Relaxed structures: amorphous SiO2/HfO2 with an oxide layer of 50% Ba and 50% Mo

Each slab has the added oxide between SiO2 below and HfO2 above. Learned potentials melted, quenched and relaxed it. DFT then relaxed only its middle, for up to 12 steps.

A slab (Ba4Hf24Mo4O112Si24), relaxed in r2SCAN:
168
Lattice="10.5 0 0 0 10.5 0 0 0 30" pbc="T T F"
O 0.204 5.249 5.184
O 2.096 7.242 5.317
O 9.776 2.42 5.439
O 10 7.893 5.539
O 7.37 8.236 5.522
O 7.091 1.838 5.584
O 8.949 10.359 5.648
O 4.869 7.239 5.653
Si 0.604 6.722 5.804
Si 10.411 3.842 6.021
Si 8.625 1.405 6.07
Si 8.78 8.806 6.121
O 4.255 3.054 6.189
Si 3.409 7.758 6.162
O 3.461 9.398 6.186
Si 6.324 7.329 6.375
Si 5.748 2.313 6.472
O 1.421 3.504 6.604
O 7.015 5.874 6.564
O 9.135 4.276 6.933
O 5.224 0.851 6.993
Si 2.862 2.906 7.11
Si 3.783 0.12 7.217
O 2.651 1.291 7.18
O 6.499 3.457 7.344
Si 7.624 4.631 7.388
O 0.657 6.54 7.422
O 3.221 7.095 7.64
O 8.755 1.414 7.713
O 6.136 8.044 7.838
O 8.639 8.682 7.769
Si 1.826 6.92 8.463
O 3.176 3.6 8.569
Si 7.291 8.768 8.728
O 3.758 9.966 8.678
O 0.542 4.189 8.941
O 7.843 4.937 8.951
O 7.026 10.352 8.976
O 1.55 8.422 9.059
Si 8.172 0.985 9.181
Si 2.072 4.326 9.512
O 2.269 5.907 9.633
O 0.014 1.757 9.739
Si 2.679 9.386 9.743
O 7.545 2.352 9.763
Si 0.146 3.254 10.213
Si 7.851 3.868 10.223
O 7.506 8.117 10.183
O 8.93 0.148 10.389
O 1.982 0.188 10.447
O 1.703 3.442 10.868
O 9.34 3.896 10.925
O 3.388 8.502 10.873
Mo 0.166 0.267 11.094
O 5.905 6.428 11.228
O 6.793 4.086 11.426
Si 6.693 7.809 11.531
O 0.16 9.11 11.555
O 5.615 8.901 12.056
Si 5.837 5.13 12.187
O 4.32 4.537 12.33
O 1.785 5.654 12.398
Si 4.049 8.481 12.352
O 0.346 1.226 12.514
Ba 3.077 1.833 12.849
O 7.739 7.502 12.751
Si 3.204 5.602 13.021
O 4.037 6.999 12.976
Ba 0.033 7.179 13.186
O 3.271 9.481 13.333
O 6.367 5.498 13.703
Si 7.292 6.781 14.18
O 3.129 5.09 14.596
O 5.036 2.249 14.672
O 7.761 10.159 14.719
O 8.661 6.255 14.807
O 0.658 9.688 14.792
O 2.236 7.477 14.946
O 6.464 7.784 15.136
O 3.006 0.606 15.208
Mo 2.318 9.424 15.213
O 0.535 5.538 15.281
Si 2.067 5.959 15.562
Si 6.854 9.324 15.698
O 9.35 3.361 16.032
O 5.339 10.029 15.957
Mo 4.891 1.353 16.151
Ba 9.456 0.683 16.265
Mo 9.364 5.072 16.345
Ba 5.098 4.835 16.663
O 2.357 9.186 16.939
O 6.374 1.937 17.01
O 2.596 5.72 17.027
O 3.615 2.207 17.062
O 7.706 5.352 17.077
O 7.625 9.246 17.121
O 10.204 5.354 17.801
O 3.671 0.308 18.843
O 1.166 0.433 18.801
O 3.679 4.004 18.82
O 6.257 3.99 18.865
O 6.317 7.264 18.945
O 8.791 7.328 18.895
O 3.623 7.405 18.855
O 1.116 7.461 18.94
O 6.378 0.269 19.043
O 8.948 0.978 19.019
Hf 7.29 2.137 19.022
Hf 2.567 2.153 19.018
O 1.249 3.766 18.962
Hf 2.383 5.704 19.108
Hf 7.516 8.951 19.137
Hf 2.444 9.109 19.149
Hf 7.711 5.589 19.284
O 8.697 3.599 19.413
Hf 10.367 0.348 20.333
Hf 4.943 0.305 20.438
Hf 4.934 3.959 20.436
Hf 10.389 4 20.415
Hf 4.936 7.368 20.433
Hf 10.207 7.436 20.362
O 9.091 9.226 20.445
O 3.795 2.152 20.593
O 3.789 5.657 20.677
O 9.143 5.682 20.716
O 3.795 9.11 20.706
O 6.377 2.17 20.829
O 1.123 5.659 20.82
O 1.117 9.203 20.829
O 0.837 2.129 20.87
O 6.362 5.597 20.896
O 6.32 9.055 20.887
O 5.171 0.39 22.545
O 10.423 0.391 22.544
O 5.171 3.891 22.547
O 10.422 3.89 22.541
O 5.172 7.389 22.543
O 10.421 7.396 22.543
O 2.45 0.395 22.738
O 7.7 0.388 22.744
O 2.45 3.894 22.74
O 7.698 3.887 22.74
O 2.449 7.396 22.735
O 7.699 7.392 22.742
Hf 1.336 2.144 23.026
Hf 6.584 2.138 23.03
Hf 1.336 5.645 23.024
Hf 6.585 5.639 23.029
Hf 1.333 9.145 23.024
Hf 6.585 9.14 23.029
Hf 3.919 0.391 24.13
Hf 9.173 0.389 24.132
Hf 3.922 3.892 24.131
Hf 9.172 3.889 24.127
Hf 3.919 7.393 24.127
Hf 9.172 7.392 24.13
O 5.216 2.14 24.503
O 10.467 2.143 24.5
O 5.218 5.644 24.503
O 10.468 5.644 24.497
O 5.21 9.14 24.497
O 10.463 9.145 24.499
O 2.774 2.144 24.555
O 8.025 2.14 24.557
O 2.776 5.645 24.55
O 8.027 5.639 24.552
O 2.769 9.144 24.554
O 8.021 9.141 24.562

A slab (Ba4Hf24Mo4O112Si24), relaxed in r2SCAN:
168
Lattice="10.5 0 0 0 10.5 0 0 0 30" pbc="T T F"
O 7.592 0.254 5.106
O 5.003 0.852 5.097
O 8.409 8.034 5.111
O 10.147 10.115 5.332
O 2.281 0.068 5.383
O 4.732 4.597 5.546
O 7.334 5.437 5.484
Si 8.635 9.6 5.634
O 6.743 2.852 5.652
Si 6.46 1.243 5.767
O 3.147 2.494 5.85
O 2.041 4.934 5.82
Si 3.574 0.929 5.895
O 9.927 5.965 5.917
Si 8.407 6.592 5.942
Si 6.264 4.363 6.102
Si 3.355 4.049 6.235
Si 0.918 10.482 6.281
Si 0.693 5.272 6.688
O 0.814 1.424 7.003
O 8.428 9.501 7.243
O 3.861 0.274 7.371
O 6.341 0.931 7.359
O 0.218 3.897 7.352
O 7.872 6.981 7.434
O 0.94 9.397 7.485
O 5.873 8.886 7.55
O 6.105 4.55 7.733
O 3.555 4.084 7.86
O 1.153 6.205 7.915
Si 7.405 8.448 7.939
Si 5.293 10.36 8.011
Si 0.314 2.493 8.094
O 9.287 2.164 8.487
Si 4.897 4.13 8.774
Si 0.506 9.293 9.074
O 1.236 2.72 9.414
Si 0.866 6.275 9.502
O 0.11 7.752 9.549
O 7.533 8.437 9.513
O 5.267 0.185 9.6
O 5.363 2.816 9.602
O 9.957 10.434 9.67
O 4.752 5.397 9.792
O 1.918 9.569 9.8
Si 9.125 1.347 9.886
O 10.447 4.984 10.061
O 7.565 1.264 10.241
Si 5.959 1.469 10.309
O 2.241 6.081 10.306
O 3.944 7.951 10.477
Si 0.47 3.5 10.642
Si 3.802 6.316 10.782
Ba 7.893 6.532 10.863
O 9.777 2.416 10.995
Si 2.785 8.95 10.984
O 3.379 10.328 11.659
O 5.598 1.544 11.906
O 1.442 3.745 11.896
O 1.882 8.227 12.115
O 9.933 6.95 12.172
O 4.199 6.046 12.277
Si 0.6 7.63 12.943
O 2.702 1.931 13.31
Mo 3.753 0.279 13.379
Si 6.353 1.791 13.371
Si 1.813 3.279 13.408
O 4.968 9.403 13.524
O 7.383 0.544 13.669
O 0.06 9.047 13.748
O 7.003 3.153 13.766
O 1.199 6.795 14.206
O 5.024 1.343 14.347
O 0.437 3.2 14.287
O 2.58 4.33 14.413
O 2.516 10.119 14.397
Ba 4.027 6.638 14.64
O 7.516 7.777 14.706
Hf 6.67 9.514 14.763
Hf 0.798 5.087 15.356
Mo 0.692 9.296 15.445
Ba 8.741 2.412 15.518
O 9.35 5.424 15.561
O 0.334 0.42 15.921
O 5.307 8.979 16.146
Hf 8.101 6.711 16.285
O 2.137 8.73 16.339
O 7.776 10.232 16.339
Ba 2.597 2.078 16.43
O 6.402 5.665 16.374
O 10.146 8.191 16.463
O 1.787 6.099 16.736
O 0.478 3.793 17.072
O 5.935 3.04 17.261
O 4.16 0.366 17.64
Si 4.878 9.409 17.634
Si 7.778 9.599 17.82
Mo 6.129 4.623 17.948
Hf 1.266 7.576 17.883
O 7.974 7.981 17.93
O 8.134 5.385 18.197
O 4.546 5.306 18.26
O 4.193 8.143 18.327
O 6.269 9.826 18.524
Hf 10.081 4.487 18.664
O 8.774 10.321 18.836
O 3.326 2.736 18.861
O 1.537 9.432 18.863
O 8.987 2.945 19.015
O 10.282 6.638 19.152
O 2.337 6.661 19.291
Hf 4.735 1.377 19.391
O 6.341 4.009 19.7
Hf 4.356 6.838 19.844
O 6.308 6.814 19.917
Hf 8.233 6.768 20.018
O 3.781 10.257 20.097
O 6.586 1.393 20.284
O 0.885 4.428 20.276
Mo 2.067 9.853 20.521
Hf 7.858 3.089 20.613
Hf 2.52 3.204 20.607
Hf 7.932 10.384 20.624
O 1.465 1.009 20.651
O 8.757 4.992 20.971
O 3.402 5.051 21.049
Hf 1.417 6.439 20.96
O 8.609 8.461 21.021
O 3.578 8.117 21.148
O 8.996 1.394 21.196
O 3.977 1.909 21.17
O 1 8.413 21.169
O 2.429 3.163 22.76
O 7.678 3.167 22.771
O 2.427 6.667 22.765
O 7.674 6.669 22.777
O 2.425 10.158 22.76
O 7.672 10.162 22.773
O 4.958 3.162 22.962
O 10.205 3.164 22.966
O 4.957 6.663 22.958
O 10.203 6.664 22.965
O 4.954 10.16 22.967
O 10.201 10.16 22.969
Hf 3.845 1.411 23.244
Hf 3.843 4.912 23.243
Hf 3.84 8.411 23.246
Hf 9.093 1.412 23.255
Hf 9.091 4.913 23.258
Hf 9.087 8.412 23.26
Hf 1.183 3.16 24.349
Hf 6.428 3.161 24.355
Hf 1.177 6.661 24.351
Hf 6.422 6.662 24.358
Hf 1.181 10.158 24.35
Hf 6.426 10.16 24.358
O 2.476 1.409 24.714
O 7.723 1.414 24.726
O 2.476 4.908 24.718
O 7.722 4.909 24.733
O 2.476 8.414 24.724
O 7.722 8.416 24.738
O 0.036 1.412 24.778
O 5.281 1.413 24.777
O 0.035 4.914 24.78
O 5.279 4.914 24.775
O 0.034 8.409 24.782
O 5.279 8.408 24.777

A slab (Ba4Hf24Mo4O112Si24), relaxed in r2SCAN:
168
Lattice="10.5 0 0 0 10.5 0 0 0 31" pbc="T T F"
O 1.678 7.81 5.494
O 2.26 10.498 5.727
O 1.025 2.388 5.937
O 1.518 5.007 5.992
O 9.948 6.637 5.959
O 4.038 8.484 6.146
O 7.526 5.428 6.265
Si 1.042 6.544 6.276
Si 2.509 8.99 6.252
Si 2.102 1.363 6.602
O 3.497 2.172 6.592
O 5.216 6.1 6.627
O 5.747 3.474 6.667
Si 0.705 3.779 6.712
O 9.637 4.157 6.685
O 5.687 0.768 6.752
Si 9.001 5.64 6.814
Si 6.244 4.941 7.113
Si 4.978 2.168 7.207
Si 4.938 7.596 7.155
O 6.199 8.6 7.427
O 2.074 9.091 7.805
O 1.365 6.654 7.875
Si 6.011 10.142 7.893
O 1.629 1.094 8.151
O 0.963 3.523 8.314
O 8.922 6.267 8.306
O 4.189 7.248 8.523
O 7.383 0.137 8.561
O 9.574 1.588 8.61
O 6.573 4.87 8.72
O 4.911 2.234 8.85
Si 1.471 7.997 8.8
O 4.709 10.22 8.919
Si 0.591 2.062 8.954
O 10.448 8.305 9.227
Si 8.236 1.189 9.429
Si 9.624 6.882 9.612
Si 4.524 1.046 9.903
O 7.829 2.667 9.99
O 2.449 8.065 10.055
Si 6.864 5.672 10.153
Si 3.973 7.313 10.216
O 0.328 5.989 10.321
O 0.699 1.819 10.52
O 5.416 6.246 10.517
O 8.184 6.718 10.472
O 2.222 3.905 10.743
O 8.319 0.363 10.853
O 3.242 1.495 10.851
O 5.679 0.949 10.993
Si 1.619 5.386 11.155
O 3.073 6.141 11.177
O 4.726 8.464 11.174
Si 1.957 2.401 11.323
O 7.131 4.575 11.401
Si 8.028 3.188 11.528
Si 7.02 0.605 11.813
O 9.5 3.561 12.063
O 7.29 2.091 12.507
Ba 4.73 4.708 12.628
O 0.996 5.168 12.642
Si 5.569 8.533 12.565
O 6.697 9.73 12.573
O 1.435 2.619 12.851
Si 0.233 3.756 13.211
O 6.172 7.163 13.209
Ba 9.095 6.626 13.752
O 4.499 8.881 13.767
O 9.281 9.075 14.231
O 9.169 1.389 14.501
O 10.154 4.123 14.614
O 4.261 5.924 14.77
Mo 4.833 7.534 15.067
Mo 8.752 10.413 15.251
O 7.028 10.363 15.511
O 2.145 1.601 15.996
O 1.873 6.142 16.084
O 3.692 8.259 16.087
O 8.697 6.512 16.159
O 6.287 7.517 16.209
O 9.562 10.332 16.962
Si 7.646 7.151 17.16
O 2.382 3.889 17.537
Ba 9.166 4.222 17.479
Mo 2.142 2.052 17.625
Mo 2.078 5.739 17.717
Ba 5.272 9.657 17.805
O 7.912 8.603 17.881
O 0.49 1.693 18.198
O 3.546 6.592 18.242
O 3.57 1.174 18.281
O 0.422 6.136 18.32
O 7.298 6.09 18.293
Si 8.656 10.019 18.288
O 7.459 0.59 18.47
O 9.466 10.071 19.712
O 2.063 2.497 20.034
O 2.113 5.186 20.044
O 5.522 7.774 19.985
O 8.972 2.232 20.142
O 5.462 2.485 20.087
O 9.085 5.007 20.088
O 5.461 5.255 20.21
O 9.029 7.537 20.18
O 1.975 7.678 20.171
O 2.028 10.491 20.207
O 5.399 10.48 20.178
Hf 0.339 1.278 20.395
Hf 7.098 1.341 20.406
Hf 3.795 6.549 20.426
Hf 7.23 6.463 20.373
Hf 3.734 1.288 20.514
Hf 0.263 6.495 20.471
Hf 9.008 3.77 21.646
Hf 2.04 3.899 21.622
Hf 9.048 9.023 21.621
Hf 2.006 9.088 21.642
Hf 5.522 9.077 21.637
Hf 5.489 3.89 21.655
O 0.312 2.727 21.831
O 7.375 0.01 21.932
O 3.744 2.747 21.936
O 7.219 2.759 21.896
O 3.798 7.992 21.875
O 7.246 7.977 21.85
O 0.158 0.017 22.032
O 0.257 7.969 21.958
O 3.757 0.012 22.124
O 0.312 5.245 22.08
O 3.721 5.286 22.1
O 7.302 5.26 22.062
O 9.018 9.376 23.75
O 2.015 4.121 23.762
O 5.518 4.121 23.763
O 9.018 4.123 23.765
O 2.017 9.371 23.751
O 5.515 9.373 23.752
O 2.016 1.397 23.946
O 5.517 1.398 23.949
O 9.017 1.402 23.947
O 9.018 6.648 23.945
O 2.017 6.645 23.957
O 5.518 6.646 23.955
Hf 0.266 0.283 24.233
Hf 3.765 0.281 24.231
Hf 7.267 0.284 24.232
Hf 0.266 5.531 24.246
Hf 3.767 5.531 24.247
Hf 7.268 5.53 24.247
Hf 2.017 2.863 25.341
Hf 5.517 2.863 25.343
Hf 9.017 2.864 25.345
Hf 2.017 8.12 25.338
Hf 5.518 8.12 25.338
Hf 9.018 8.118 25.332
O 0.268 4.157 25.718
O 3.766 4.157 25.716
O 7.266 4.156 25.72
O 0.266 9.409 25.704
O 3.765 9.41 25.705
O 7.263 9.409 25.701
O 0.267 1.714 25.764
O 3.765 1.715 25.762
O 7.267 1.714 25.766
O 0.262 6.969 25.767
O 3.768 6.97 25.77
O 7.271 6.97 25.767

A slab (Ba4Hf24Mo4O112Si24), relaxed in r2SCAN:
168
Lattice="10.5 0 0 0 10.5 0 0 0 30" pbc="T T F"
O 0.426 2.668 5.037
O 5.72 2.302 5.102
O 3.056 2.138 5.159
O 8.345 2.953 5.19
O 6.562 4.777 5.668
Si 6.883 3.196 5.797
Si 9.728 3.36 5.898
Si 4.426 1.811 5.95
Si 1.737 2.535 5.993
O 10.031 4.957 6.023
O 4.343 6.039 5.992
O 3.531 8.483 6.07
O 1.696 6.511 6.171
O 4.562 0.267 6.327
Si 3.181 6.99 6.572
Si 5.746 5.693 6.717
O 1.871 3.975 6.761
Si 0.891 5.282 6.863
O 1.403 1.349 7.069
O 6.633 6.939 7.205
Si 4.098 9.515 7.193
O 4.299 2.592 7.373
O 6.863 2.815 7.392
O 9.836 2.84 7.452
O 9.449 0.381 7.927
Si 0.095 1.511 8.025
O 5.412 4.876 8.078
O 10.267 8.161 8.069
O 5.341 8.984 8.082
Si 5.512 3.273 8.192
O 3.284 7.019 8.207
O 7.892 8.933 8.254
O 2.936 9.624 8.345
O 0.522 5.616 8.401
Si 6.588 8.017 8.409
Si 9.349 9.411 8.569
Si 0.265 7.053 9.156
Si 2.945 8.238 9.276
O 0.629 1.828 9.528
O 5.449 2.647 9.624
O 6.522 7.232 9.806
O 1.516 7.766 9.868
O 9.652 9.642 10.121
O 3.238 1.566 10.364
O 9.743 6.766 10.393
O 3.842 8.351 10.602
Si 1.684 1.737 10.831
Si 4.749 1.952 10.992
O 6.115 0.893 11.095
Si 6.686 6.729 11.33
Ba 9.731 4.028 11.525
O 7.073 5.129 11.466
O 0.951 0.454 11.615
Si 10.041 10.172 11.582
O 1.519 3.059 11.716
O 4.961 3.479 11.76
Si 9.486 7.32 11.962
O 7.883 7.585 11.996
O 8.758 0.572 12.063
O 5.322 6.888 12.137
Si 7.231 1.104 12.246
Si 4.019 7.873 12.172
O 7.441 2.74 12.393
Si 6.342 3.996 12.44
O 10.168 8.763 12.405
O 4.191 1.368 12.605
O 10.031 6.196 12.924
O 2.853 7.058 12.871
O 4.479 9.219 12.97
Si 4.872 0.188 13.436
Ba 3.159 4.252 13.449
O 6.505 0.457 13.568
O 6.048 4.437 13.924
O 9.468 3.315 14.446
Ba 1.103 7.723 14.607
O 4.334 0.407 15
O 1.244 10.18 15.005
O 1.073 4.961 15.12
O 1.704 2.401 15.161
Mo 0.205 3.556 15.64
O 4.394 7.933 15.564
O 7.403 8.553 15.846
Si 1.328 0.948 15.882
O 4.505 3.001 15.91
Ba 7.259 3.596 16.005
Mo 4.427 1.41 16.52
O 10.494 1.561 16.669
Mo 4.527 6.769 16.784
O 6.111 0.966 16.924
O 3.024 5.845 16.853
O 6.026 5.795 16.863
O 2.642 0.799 16.996
O 9.421 6.9 17.031
O 9.797 4.182 17.06
O 9.628 9.709 17.066
Mo 8.418 8.414 17.184
O 4.509 7.336 18.546
Hf 9.859 0.78 18.614
O 8.019 1.934 18.593
O 4.409 1.953 18.554
O 7.39 7.526 18.553
Hf 9.953 5.706 18.729
O 1.09 7.036 18.717
O 1.149 4.54 18.84
O 7.936 9.87 18.756
O 1.099 1.853 18.872
O 7.957 4.807 18.86
O 1.041 9.876 18.893
O 4.523 9.977 18.875
O 4.534 4.758 18.953
Hf 6.301 0.676 19.054
Hf 2.71 0.631 19.202
Hf 2.7 5.839 19.151
Hf 6.266 5.878 19.209
O 9.564 7.273 20.096
Hf 8.077 3.237 20.265
Hf 4.503 3.255 20.34
Hf 0.891 8.443 20.259
O 9.723 2.034 20.415
O 6.242 2.111 20.449
Hf 0.985 3.179 20.373
Hf 7.968 8.538 20.365
Hf 4.487 8.565 20.359
O 2.818 7.342 20.505
O 2.847 2.074 20.634
O 9.8 4.571 20.681
O 6.143 7.301 20.651
O 2.752 4.6 20.808
O 6.281 4.58 20.815
O 9.7 9.734 20.769
O 2.764 9.835 20.809
O 6.274 9.89 20.762
O 0.999 8.683 22.447
O 4.501 8.684 22.448
O 8.005 8.679 22.45
O 1 3.432 22.458
O 4.502 3.432 22.454
O 8.01 3.43 22.458
O 0.999 0.71 22.642
O 4.504 0.71 22.644
O 8.003 0.707 22.639
O 0.998 5.957 22.65
O 4.499 5.957 22.651
O 8.002 5.956 22.65
Hf 2.747 4.843 22.94
Hf 6.25 4.845 22.942
Hf 9.75 4.839 22.945
Hf 2.749 10.096 22.928
Hf 6.252 10.093 22.931
Hf 9.751 10.09 22.927
Hf 1 2.175 24.037
Hf 4.503 2.179 24.037
Hf 8.003 2.172 24.037
Hf 0.998 7.431 24.034
Hf 4.498 7.432 24.034
Hf 8.001 7.429 24.036
O 2.752 3.47 24.412
O 6.25 3.471 24.411
O 9.751 3.467 24.419
O 2.747 8.723 24.4
O 6.247 8.725 24.406
O 9.75 8.722 24.406
O 2.75 1.029 24.456
O 6.255 1.028 24.46
O 9.749 1.024 24.457
O 2.747 6.282 24.464
O 6.25 6.284 24.463
O 9.748 6.28 24.467

A slab (Ba4Hf24Mo4O112Si24), relaxed in r2SCAN:
168
Lattice="10.5 0 0 0 10.5 0 0 0 30" pbc="T T F"
O 8.34 2.939 5.028
O 9.342 5.638 5.268
O 2.795 9.296 5.458
O 4.373 0.968 5.616
O 0.444 3.66 5.626
O 0.24 7.899 5.592
Si 9.357 4.074 5.714
O 2.63 5.498 5.733
O 7.881 7.636 5.989
O 5.598 9.187 6.038
Si 9.432 7.019 6.135
O 2.979 3.093 6.233
O 5.832 3.13 6.157
Si 4.148 9.952 6.164
O 5.072 6.774 6.326
Si 1.552 8.604 6.331
Si 7.42 2.819 6.436
Si 1.805 4.212 6.358
Si 4.413 2.364 6.465
Si 6.339 7.835 6.603
Si 3.541 6.37 6.781
O 8.438 3.956 7.112
O 2.469 7.542 7.196
O 0.802 9.751 7.195
O 7.462 1.465 7.37
O 9.897 6.681 7.675
O 1.189 4.68 7.815
O 3.784 10.035 7.756
O 4.423 2.023 8.053
O 3.766 5.393 8.056
O 6.7 7.83 8.18
Si 0.62 0.262 8.434
O 9.77 1.144 8.42
O 1.883 1.278 8.434
Si 3.447 0.871 8.618
Si 0.252 5.694 8.676
Si 8.202 1.289 8.824
O 7.871 2.713 9.531
O 9.63 4.866 9.545
O 5.831 5.607 9.519
Si 4.222 5.332 9.617
Si 6.534 7.084 9.584
O 0.736 9.854 9.792
O 7.658 0.169 9.864
O 1.087 6.425 9.862
O 3.74 3.873 10.103
O 3.876 1.067 10.17
O 7.951 6.813 10.267
O 5.648 8.136 10.403
O 3.105 8.966 10.594
O 3.748 6.444 10.726
Si 8.786 5.539 10.763
Si 4.2 2.516 10.86
Si 7.331 2.922 11.031
Si 1.602 9.379 11.082
O 5.75 2.781 11.185
Si 4.239 7.954 11.156
O 7.903 4.371 11.501
Si 0.917 6.448 11.533
Si 7.718 0.115 11.554
O 9.833 6.08 11.85
O 8.008 1.75 11.928
O 1.051 8.067 11.886
O 1.697 0.155 12.087
O 8.885 9.753 12.106
O 3.342 2.394 12.212
O 6.235 10.292 12.176
O 1.712 5.41 12.42
O 4.575 8.265 12.719
Ba 10.316 3.073 12.833
Si 2.716 1.069 13.008
Si 5.234 9.679 13.318
O 3.949 0.161 13.462
O 1.809 1.882 14.021
Ba 3.155 4.384 14.332
Ba 9.634 9.107 14.364
O 7.677 6.849 14.487
O 9.137 4.435 14.6
O 5.95 9.549 14.746
O 9.821 1.389 14.791
O 6.196 4.224 15.114
Mo 7.746 5.287 15.232
O 4.322 2.261 15.404
O 1.502 0.038 15.878
Mo 0.686 1.571 15.909
O 7.112 1.645 15.938
O 2.031 6.036 15.935
O 1.382 3.243 16.073
Mo 5.699 2.671 16.355
O 8.369 9.373 16.633
Hf 6.535 10.086 16.592
O 0.245 8.133 16.67
O 8.094 5.47 16.917
Mo 1.888 7.379 17.049
O 3.249 8.393 16.958
O 5.379 1.156 17.631
O 10.414 1.621 17.596
O 5.363 3.913 17.655
O 5.778 8.816 17.822
Ba 10.373 4.561 17.984
Hf 9.482 8.705 18.212
O 1.598 6.711 18.681
O 8.989 6.992 19.028
O 8.321 10.193 19.122
O 0.368 9.81 19.206
O 8.821 2.914 19.269
O 3.318 2.993 19.254
O 3.281 9.997 19.287
O 4.083 6.458 19.41
Hf 9.796 1.13 19.468
Hf 4.473 1.233 19.531
Hf 4.785 8.448 19.505
Hf 4.828 4.532 19.574
O 5.796 2.676 20.202
O 6.643 5.074 20.184
O 5.65 10.309 20.304
O 1.212 4.749 20.463
O 6.479 7.945 20.482
O 0.91 1.431 20.652
Hf 2.299 6.496 20.748
Hf 7.995 6.577 20.717
Hf 7.648 3.249 20.795
Hf 1.929 9.833 20.782
Hf 2.153 3.058 20.908
Hf 7.456 9.811 20.911
O 1.125 8.051 20.981
O 8.528 1.224 21.248
O 3.444 1.302 21.326
O 3.663 4.675 21.316
O 3.583 8.313 21.276
O 8.86 4.813 21.354
O 8.813 8.358 21.375
O 2.356 3.028 22.962
O 7.607 3.028 22.952
O 2.357 6.527 22.963
O 7.608 6.528 22.952
O 2.356 10.03 22.963
O 7.606 10.029 22.953
O 4.881 3.024 23.157
O 10.134 3.025 23.153
O 4.882 6.523 23.156
O 10.135 6.525 23.151
O 4.881 10.024 23.157
O 10.133 10.024 23.154
Hf 3.768 1.274 23.449
Hf 9.021 1.274 23.437
Hf 3.768 4.774 23.449
Hf 9.02 4.775 23.437
Hf 3.77 8.274 23.448
Hf 9.021 8.274 23.437
Hf 1.103 3.023 24.545
Hf 6.358 3.023 24.539
Hf 1.103 6.524 24.544
Hf 6.357 6.523 24.538
Hf 1.104 10.023 24.545
Hf 6.357 10.023 24.539
O 2.398 1.277 24.922
O 7.651 1.276 24.91
O 2.398 4.774 24.921
O 7.65 4.776 24.908
O 2.398 8.276 24.919
O 7.65 8.275 24.907
O 5.211 1.273 24.97
O 10.457 1.274 24.965
O 5.21 4.774 24.97
O 10.456 4.775 24.967
O 5.21 8.273 24.97
O 10.456 8.273 24.967
